Relaxed crystal structures

Fe3PtH (Pm-3m), relaxed in r2SCAN:
{"group": "Pm-3m", "cell": {"a": 3.771}, "sites": [["Fe", "3c", 0, 0.5, 0.5], ["Pt", "1a", 0, 0, 0], ["H", "1b", 0.5, 0.5, 0.5]]}

Fe3GaH (Pm-3m), relaxed in r2SCAN:
{"group": "Pm-3m", "cell": {"a": 3.701}, "sites": [["Fe", "3c", 0, 0.5, 0.5], ["Ga", "1a", 0, 0, 0], ["H", "1b", 0.5, 0.5, 0.5]]}

Fe13Ge3 (Pm-3m), relaxed in r2SCAN:
{"group": "Pm-3m", "cell": {"a": 5.775}, "sites": [["Fe", "1a", 0, 0, 0], ["Fe", "1b", 0.5, 0.5, 0.5], ["Fe", "3d", 0.5, 0, 0], ["Fe", "8g", 0.2457, 0.2457, 0.2457], ["Ge", "3c", 0, 0.5, 0.5]]}

Fe3As (Pm-3m), relaxed in r2SCAN:
{"group": "Pm-3m", "cell": {"a": 3.708}, "sites": [["Fe", "3c", 0, 0.5, 0.5], ["As", "1a", 0, 0, 0]]}

Fe3Ni (Pm-3m), relaxed in r2SCAN:
{"group": "Pm-3m", "cell": {"a": 5.707}, "sites": [["Fe", "1a", 0, 0, 0], ["Ni", "1b", 0.5, 0.5, 0.5], ["Fe", "3d", 0.5, 0, 0], ["Fe", "8g", 0.2499, 0.2499, 0.2499], ["Ni", "3c", 0, 0.5, 0.5]]}
